Relaxed structures from a DFT study of the Zr adatom on Al-terminated D023 Al3Zr(112)

They can include metastable forms and reference structures, such as a clean host or a free molecule. Learned potentials proposed many of the starting structures, and made any amorphous part.

A slab (Al46Zr15), relaxed in r2SCAN with the first 24 atoms held:
61
Lattice="5.6591 -9.0651 0 5.6591 9.0651 0 0 0 24" pbc="T T F"
Al 4.244 -5.974 6.5
Al 7.074 -5.974 6.5
Al 4.244 3.091 6.5
Al 7.074 3.091 6.5
Al 5.659 -8.469 7.169
Al 5.659 0.596 7.169
Zr 2.83 0.707 7.206
Zr 8.489 0.707 7.206
Al 1.415 -1.883 7.844
Al 4.244 -1.883 7.844
Al 7.074 -1.883 7.844
Al 9.903 -1.883 7.844
Zr 2.83 -4.473 8.482
Zr 8.489 -4.473 8.482
Al 5.659 -4.362 8.519
Al 5.659 4.703 8.519
Al 1.415 2.208 9.188
Al 4.244 2.208 9.188
Al 7.074 2.208 9.188
Al 9.903 2.208 9.188
Al 2.83 -0.287 9.858
Al 8.489 -0.287 9.858
Zr 5.659 -0.176 9.894
Zr 5.659 8.889 9.894
Al 4.237 -2.756 10.508
Al 7.081 -2.756 10.508
Al 4.234 6.302 10.516
Al 7.084 6.302 10.516
Zr 5.659 3.677 11.144
Zr 5.659 -5.394 11.175
Al 2.821 3.835 11.219
Al 8.497 3.835 11.219
Al 1.403 1.296 11.937
Al 4.234 1.303 11.909
Al 7.085 1.303 11.909
Al 9.915 1.297 11.937
Al 5.659 -1.139 12.544
Zr 2.837 -1.055 12.604
Zr 8.481 -1.055 12.604
Al 5.659 7.931 12.553
Al 4.259 -3.615 13.131
Al 7.059 -3.615 13.131
Al 4.236 5.444 13.18
Al 7.083 5.444 13.18
Al 5.659 2.975 13.835
Zr 2.836 2.783 13.895
Zr 8.482 2.783 13.895
Al 5.659 -6.301 14.109
Al 1.386 0.399 14.786
Al 4.199 0.396 14.764
Al 7.119 0.396 14.764
Al 9.933 0.399 14.786
Zr 5.66 -1.99 15.194
Zr 5.66 7.047 15.186
Al 2.813 -2.089 15.382
Al 8.505 -2.089 15.382
Al 4.267 -4.45 15.646
Al 7.051 -4.45 15.646
Al 4.233 4.543 15.761
Al 7.085 4.543 15.761
Zr 5.659 2.136 16.385

A slab (Al46Zr15), relaxed in r2SCAN with the first 24 atoms held:
61
Lattice="5.6591 -9.0651 0 5.6591 9.0651 0 0 0 24" pbc="T T F"
Al 4.244 -5.974 6.5
Al 7.074 -5.974 6.5
Al 4.244 3.091 6.5
Al 7.074 3.091 6.5
Al 5.659 -8.469 7.169
Al 5.659 0.596 7.169
Zr 2.83 0.707 7.206
Zr 8.489 0.707 7.206
Al 1.415 -1.883 7.844
Al 4.244 -1.883 7.844
Al 7.074 -1.883 7.844
Al 9.903 -1.883 7.844
Zr 2.83 -4.473 8.482
Zr 8.489 -4.473 8.482
Al 5.659 -4.362 8.519
Al 5.659 4.703 8.519
Al 1.415 2.208 9.188
Al 4.244 2.208 9.188
Al 7.074 2.208 9.188
Al 9.903 2.208 9.188
Al 2.83 -0.287 9.858
Al 8.489 -0.287 9.858
Zr 5.659 -0.176 9.894
Zr 5.659 8.889 9.894
Al 4.233 -2.758 10.503
Al 7.087 -2.758 10.517
Al 4.231 6.307 10.517
Al 7.085 6.308 10.503
Zr 5.654 -5.394 11.177
Zr 5.664 3.671 11.177
Al 8.489 3.829 11.222
Al 2.829 3.853 11.21
Al 1.392 1.286 11.911
Al 4.267 1.286 11.911
Al 7.073 1.295 11.938
Al 9.904 1.295 11.938
Al 5.665 -1.148 12.538
Al 5.654 7.917 12.538
Zr 8.489 -1.062 12.575
Zr 2.83 -1.034 12.583
Al 4.244 -3.602 13.127
Al 7.075 5.463 13.127
Al 7.063 -3.632 13.181
Al 4.256 5.433 13.181
Zr 2.829 2.812 13.784
Zr 8.489 2.805 13.879
Al 5.66 -6.235 14.123
Al 5.657 2.831 14.123
Al 1.396 0.416 14.768
Al 4.263 0.416 14.768
Al 7.077 0.419 14.772
Al 9.9 0.419 14.772
Zr 5.66 -1.996 15.176
Zr 5.658 7.069 15.175
Al 2.829 -1.969 15.403
Al 8.489 -2.036 15.366
Al 4.218 -4.414 15.669
Al 7.1 4.651 15.669
Al 7.07 -4.428 15.837
Al 4.248 4.637 15.837
Zr 2.829 2.25 16.518

A slab (Al46Zr15), relaxed in r2SCAN with the first 24 atoms held:
61
Lattice="5.6591 -9.0651 0 5.6591 9.0651 0 0 0 24" pbc="T T F"
Al 4.244 -5.974 6.5
Al 7.074 -5.974 6.5
Al 4.244 3.091 6.5
Al 7.074 3.091 6.5
Al 5.659 -8.469 7.169
Al 5.659 0.596 7.169
Zr 2.83 0.707 7.206
Zr 8.489 0.707 7.206
Al 1.415 -1.883 7.844
Al 4.244 -1.883 7.844
Al 7.074 -1.883 7.844
Al 9.903 -1.883 7.844
Zr 2.83 -4.473 8.482
Zr 8.489 -4.473 8.482
Al 5.659 -4.362 8.519
Al 5.659 4.703 8.519
Al 1.415 2.208 9.188
Al 4.244 2.208 9.188
Al 7.074 2.208 9.188
Al 9.903 2.208 9.188
Al 2.83 -0.287 9.858
Al 8.489 -0.287 9.858
Zr 5.659 -0.176 9.894
Zr 5.659 8.889 9.894
Al 4.234 -2.762 10.515
Al 7.091 -2.766 10.54
Al 4.235 6.316 10.512
Al 7.082 6.31 10.512
Zr 5.655 -5.392 11.16
Zr 5.663 3.67 11.17
Al 8.488 3.833 11.213
Al 2.827 3.868 11.203
Al 1.389 1.295 11.924
Al 4.265 1.284 11.928
Al 7.07 1.281 11.934
Al 9.911 1.295 11.936
Al 5.669 -1.195 12.546
Al 5.658 7.925 12.539
Zr 8.496 -1.07 12.584
Zr 2.827 -1.022 12.612
Al 7.075 5.463 13.121
Al 4.247 -3.633 13.158
Al 4.257 5.437 13.167
Al 7.077 -3.691 13.273
Zr 2.846 2.798 13.78
Zr 8.481 2.794 13.844
Al 5.652 -6.165 14.043
Al 5.689 2.786 14.068
Al 4.298 0.384 14.793
Al 7.089 0.397 14.755
Al 9.909 0.427 14.763
Al 1.395 0.462 14.847
Zr 5.666 -2.051 15.208
Zr 5.672 7.07 15.18
Al 8.471 -2.168 15.319
Al 2.816 -2.008 15.388
Al 7.095 4.618 15.632
Al 4.193 -4.453 15.733
Al 4.322 4.549 15.742
Zr 7.125 -4.709 16.124
Al 3.171 2.136 16.522

A slab (Al46Zr15), relaxed in r2SCAN with the first 24 atoms held:
61
Lattice="5.6591 -9.0651 0 5.6591 9.0651 0 0 0 24" pbc="T T F"
Al 4.244 -5.974 6.5
Al 7.074 -5.974 6.5
Al 4.244 3.091 6.5
Al 7.074 3.091 6.5
Al 5.659 -8.469 7.169
Al 5.659 0.596 7.169
Zr 2.83 0.707 7.206
Zr 8.489 0.707 7.206
Al 1.415 -1.883 7.844
Al 4.244 -1.883 7.844
Al 7.074 -1.883 7.844
Al 9.903 -1.883 7.844
Zr 2.83 -4.473 8.482
Zr 8.489 -4.473 8.482
Al 5.659 -4.362 8.519
Al 5.659 4.703 8.519
Al 1.415 2.208 9.188
Al 4.244 2.208 9.188
Al 7.074 2.208 9.188
Al 9.903 2.208 9.188
Al 2.83 -0.287 9.858
Al 8.489 -0.287 9.858
Zr 5.659 -0.176 9.894
Zr 5.659 8.889 9.894
Al 4.234 -2.754 10.512
Al 7.081 -2.767 10.507
Al 4.237 6.298 10.507
Al 7.084 6.311 10.512
Zr 5.66 -5.396 11.188
Zr 5.658 3.669 11.188
Al 2.829 3.806 11.209
Al 8.489 3.835 11.22
Al 1.406 1.281 11.946
Al 4.253 1.281 11.946
Al 7.065 1.314 11.929
Al 9.912 1.314 11.929
Zr 8.489 -1.036 12.483
Zr 2.829 -1.056 12.593
Al 5.662 -1.146 12.572
Al 5.656 7.919 12.572
Al 7.054 -3.68 13.134
Al 4.253 -3.605 13.141
Al 4.264 5.385 13.134
Al 7.065 5.46 13.141
Zr 2.83 2.76 13.856
Zr 8.489 2.8 13.871
Al 5.669 -6.276 14.149
Al 5.649 2.789 14.149
Al 1.398 0.402 14.808
Al 4.261 0.402 14.808
Al 7.098 0.423 14.8
Al 9.879 0.423 14.8
Al 8.488 -2.106 14.878
Zr 5.734 -2.014 15.273
Zr 5.583 7.051 15.273
Al 2.829 -2.003 15.428
Al 4.225 -4.442 15.653
Al 7.093 4.624 15.653
Al 7.133 -4.45 15.759
Al 4.185 4.615 15.759
Zr 8.489 -2.437 17.376

A slab (Al46Zr15), relaxed in r2SCAN with the first 24 atoms held:
61
Lattice="5.6591 -9.0651 0 5.6591 9.0651 0 0 0 24" pbc="T T F"
Al 4.244 -5.974 6.5
Al 7.074 -5.974 6.5
Al 4.244 3.091 6.5
Al 7.074 3.091 6.5
Al 5.659 -8.469 7.169
Al 5.659 0.596 7.169
Zr 2.83 0.707 7.206
Zr 8.489 0.707 7.206
Al 1.415 -1.883 7.844
Al 4.244 -1.883 7.844
Al 7.074 -1.883 7.844
Al 9.903 -1.883 7.844
Zr 2.83 -4.473 8.482
Zr 8.489 -4.473 8.482
Al 5.659 -4.362 8.519
Al 5.659 4.703 8.519
Al 1.415 2.208 9.188
Al 4.244 2.208 9.188
Al 7.074 2.208 9.188
Al 9.903 2.208 9.188
Al 2.83 -0.287 9.858
Al 8.489 -0.287 9.858
Zr 5.659 -0.176 9.894
Zr 5.659 8.889 9.894
Al 4.235 -2.76 10.521
Al 7.085 -2.761 10.531
Al 4.236 6.306 10.513
Al 7.083 6.309 10.514
Zr 5.659 -5.385 11.151
Zr 5.669 3.676 11.159
Al 2.837 3.839 11.215
Al 8.487 3.841 11.221
Al 1.413 1.303 11.904
Al 4.276 1.291 11.934
Al 7.076 1.296 11.924
Al 9.911 1.303 11.924
Al 5.667 7.917 12.549
Al 5.675 -1.168 12.564
Zr 8.514 -1.051 12.587
Zr 2.83 -1.032 12.618
Al 7.052 5.449 13.132
Al 4.233 -3.623 13.191
Al 7.097 -3.626 13.198
Al 4.255 5.415 13.171
Zr 2.831 2.791 13.835
Al 5.665 -6.023 13.894
Zr 8.479 2.778 13.885
Al 5.666 2.78 14.025
Al 1.424 0.398 14.745
Al 7.022 0.353 14.727
Al 4.29 0.382 14.832
Al 9.858 0.395 14.757
Zr 5.667 -2.103 15.207
Zr 5.647 7.06 15.218
Al 2.83 -2.117 15.342
Al 8.497 -2.119 15.314
Al 7.024 4.58 15.645
Al 4.234 4.549 15.717
Al 4.14 -4.531 15.816
Zr 5.67 -6.907 16.443
Al 2.826 2.053 16.525

A slab (Al46Zr15), relaxed in r2SCAN with the first 24 atoms held:
61
Lattice="5.6591 -9.0651 0 5.6591 9.0651 0 0 0 24" pbc="T T F"
Al 4.244 -5.974 6.5
Al 7.074 -5.974 6.5
Al 4.244 3.091 6.5
Al 7.074 3.091 6.5
Al 5.659 -8.469 7.169
Al 5.659 0.596 7.169
Zr 2.83 0.707 7.206
Zr 8.489 0.707 7.206
Al 1.415 -1.883 7.844
Al 4.244 -1.883 7.844
Al 7.074 -1.883 7.844
Al 9.903 -1.883 7.844
Zr 2.83 -4.473 8.482
Zr 8.489 -4.473 8.482
Al 5.659 -4.362 8.519
Al 5.659 4.703 8.519
Al 1.415 2.208 9.188
Al 4.244 2.208 9.188
Al 7.074 2.208 9.188
Al 9.903 2.208 9.188
Al 2.83 -0.287 9.858
Al 8.489 -0.287 9.858
Zr 5.659 -0.176 9.894
Zr 5.659 8.889 9.894
Al 4.227 -2.752 10.507
Al 7.081 -2.754 10.506
Al 4.237 6.312 10.506
Al 7.092 6.313 10.507
Zr 5.661 -5.391 11.166
Zr 5.657 3.675 11.166
Al 2.83 3.828 11.214
Al 8.489 3.82 11.207
Al 1.415 1.297 11.919
Al 4.244 1.297 11.919
Al 7.071 1.295 11.941
Al 9.907 1.295 11.941
Zr 8.489 -1.063 12.55
Al 5.669 -1.123 12.562
Al 5.649 7.942 12.562
Zr 2.83 -1.07 12.672
Al 4.341 -3.688 13.101
Al 7.088 -3.605 13.15
Al 6.977 5.377 13.101
Al 4.23 5.46 13.149
Zr 2.83 2.813 13.878
Zr 8.489 2.829 13.887
Al 5.667 -6.263 14.036
Al 5.651 2.803 14.036
Al 1.285 0.507 14.653
Al 4.374 0.507 14.653
Al 7.109 0.408 14.752
Al 9.868 0.408 14.752
Al 2.829 -2.74 15.016
Zr 5.548 -1.974 15.225
Zr 5.77 7.091 15.225
Al 8.489 -2.009 15.391
Al 7.103 -4.43 15.684
Al 4.215 4.635 15.684
Al 4.405 -4.654 15.755
Al 6.913 4.411 15.755
Zr 2.83 -0.627 16.592

A slab (Al46Zr15), relaxed in r2SCAN with the first 24 atoms held:
61
Lattice="5.6591 -9.0651 0 5.6591 9.0651 0 0 0 24" pbc="T T F"
Al 4.244 -5.974 6.5
Al 7.074 -5.974 6.5
Al 4.244 3.091 6.5
Al 7.074 3.091 6.5
Al 5.659 -8.469 7.169
Al 5.659 0.596 7.169
Zr 2.83 0.707 7.206
Zr 8.489 0.707 7.206
Al 1.415 -1.883 7.844
Al 4.244 -1.883 7.844
Al 7.074 -1.883 7.844
Al 9.903 -1.883 7.844
Zr 2.83 -4.473 8.482
Zr 8.489 -4.473 8.482
Al 5.659 -4.362 8.519
Al 5.659 4.703 8.519
Al 1.415 2.208 9.188
Al 4.244 2.208 9.188
Al 7.074 2.208 9.188
Al 9.903 2.208 9.188
Al 2.83 -0.287 9.858
Al 8.489 -0.287 9.858
Zr 5.659 -0.176 9.894
Zr 5.659 8.889 9.894
Al 4.229 -2.757 10.51
Al 7.086 -2.754 10.511
Al 4.238 6.297 10.538
Al 7.081 6.305 10.507
Zr 5.661 3.677 11.137
Zr 5.657 -5.39 11.169
Al 8.492 3.828 11.216
Al 2.824 3.859 11.22
Al 1.403 1.292 11.932
Al 4.252 1.305 11.934
Al 7.067 1.299 11.92
Al 9.908 1.299 11.938
Al 5.661 -1.143 12.544
Zr 8.491 -1.058 12.596
Zr 2.836 -1.044 12.603
Al 5.661 7.912 12.554
Al 4.235 -3.614 13.128
Al 7.076 5.445 13.142
Al 7.044 -3.623 13.161
Al 4.216 5.398 13.276
Zr 2.777 2.797 13.849
Zr 8.456 2.778 13.889
Al 5.608 3.03 13.867
Al 5.609 -6.296 14.071
Al 7.131 0.339 14.713
Al 1.373 0.402 14.782
Al 9.939 0.393 14.754
Al 4.254 0.48 14.852
Zr 5.642 -2.007 15.194
Zr 5.662 7.021 15.191
Al 8.516 -2.161 15.363
Al 2.837 -1.997 15.413
Al 4.224 -4.444 15.641
Al 6.974 -4.532 15.684
Al 7.112 4.654 15.768
Zr 4.21 4.332 16.087
Al 6.152 2.171 16.287

A slab (Al46Zr15), relaxed in r2SCAN with the first 24 atoms held:
61
Lattice="5.6591 -9.0651 0 5.6591 9.0651 0 0 0 24" pbc="T T F"
Al 4.244 -5.974 6.5
Al 7.074 -5.974 6.5
Al 4.244 3.091 6.5
Al 7.074 3.091 6.5
Al 5.659 -8.469 7.169
Al 5.659 0.596 7.169
Zr 2.83 0.707 7.206
Zr 8.489 0.707 7.206
Al 1.415 -1.883 7.844
Al 4.244 -1.883 7.844
Al 7.074 -1.883 7.844
Al 9.903 -1.883 7.844
Zr 2.83 -4.473 8.482
Zr 8.489 -4.473 8.482
Al 5.659 -4.362 8.519
Al 5.659 4.703 8.519
Al 1.415 2.208 9.188
Al 4.244 2.208 9.188
Al 7.074 2.208 9.188
Al 9.903 2.208 9.188
Al 2.83 -0.287 9.858
Al 8.489 -0.287 9.858
Zr 5.659 -0.176 9.894
Zr 5.659 8.889 9.894
Al 4.097 -2.806 10.391
Al 7.226 -2.803 10.391
Al 4.269 6.314 10.533
Al 7.057 6.319 10.53
Zr 5.656 -5.358 11.177
Zr 5.662 3.694 11.164
Al 2.837 3.842 11.218
Al 8.483 3.837 11.225
Al 4.092 1.408 11.738
Al 7.229 1.402 11.753
Al 1.384 1.292 11.95
Al 9.941 1.283 11.963
Al 5.663 -2.028 12.219
Zr 8.392 -1.034 12.646
Al 5.676 7.95 12.595
Zr 2.949 -1.021 12.652
Al 7.22 -3.773 13.246
Al 4.303 5.449 13.176
Al 7.059 5.457 13.159
Al 4.119 -3.776 13.259
Al 5.644 0.194 13.362
Zr 2.862 2.778 13.881
Zr 8.499 2.751 13.901
Al 5.665 -6.258 14.107
Al 5.685 2.855 14.094
Al 1.402 0.435 14.767
Al 9.968 0.396 14.798
Zr 5.694 -1.991 15.089
Zr 5.709 7.033 15.234
Al 8.537 -2.113 15.428
Al 7.28 0.412 15.367
Al 2.909 -2.055 15.472
Zr 4.158 0.613 15.665
Al 4.263 4.56 15.733
Al 7.158 4.624 15.713
Al 4.294 -4.523 15.763
Al 7.08 -4.494 15.758

A slab (Al46Zr15), relaxed in r2SCAN with the first 24 atoms held:
61
Lattice="5.6591 -9.0651 0 5.6591 9.0651 0 0 0 24" pbc="T T F"
Al 4.244 -5.974 6.5
Al 7.074 -5.974 6.5
Al 4.244 3.091 6.5
Al 7.074 3.091 6.5
Al 5.659 -8.469 7.169
Al 5.659 0.596 7.169
Zr 2.83 0.707 7.206
Zr 8.489 0.707 7.206
Al 1.415 -1.883 7.844
Al 4.244 -1.883 7.844
Al 7.074 -1.883 7.844
Al 9.903 -1.883 7.844
Zr 2.83 -4.473 8.482
Zr 8.489 -4.473 8.482
Al 5.659 -4.362 8.519
Al 5.659 4.703 8.519
Al 1.415 2.208 9.188
Al 4.244 2.208 9.188
Al 7.074 2.208 9.188
Al 9.903 2.208 9.188
Al 2.83 -0.287 9.858
Al 8.489 -0.287 9.858
Zr 5.659 -0.176 9.894
Zr 5.659 8.889 9.894
Al 4.237 -2.76 10.517
Al 7.082 -2.76 10.517
Al 4.221 6.298 10.5
Al 7.097 6.298 10.5
Zr 5.659 -5.403 11.176
Zr 5.659 3.662 11.16
Al 2.827 3.828 11.215
Al 8.491 3.828 11.216
Al 1.418 1.288 11.939
Al 4.25 1.291 11.949
Al 7.069 1.292 11.949
Al 9.9 1.288 11.939
Al 5.659 7.862 12.421
Zr 2.825 -1.064 12.616
Al 5.659 -1.123 12.576
Zr 8.493 -1.064 12.616
Al 4.268 -3.618 13.135
Al 7.05 -3.618 13.135
Al 4.221 5.392 13.135
Al 7.097 5.392 13.135
Zr 2.826 2.809 13.862
Zr 8.492 2.809 13.863
Al 5.659 -6.23 14.122
Al 5.659 2.788 14.073
Al 4.252 0.441 14.815
Al 7.066 0.441 14.814
Al 1.416 0.485 14.788
Al 9.902 0.485 14.788
Zr 5.659 7.13 14.937
Zr 5.659 -1.994 15.223
Al 2.759 -1.949 15.547
Al 8.559 -1.95 15.546
Al 4.214 -4.397 15.671
Al 7.104 -4.398 15.671
Al 4.26 4.534 15.749
Al 7.057 4.536 15.749
Zr 5.657 6.322 17.4
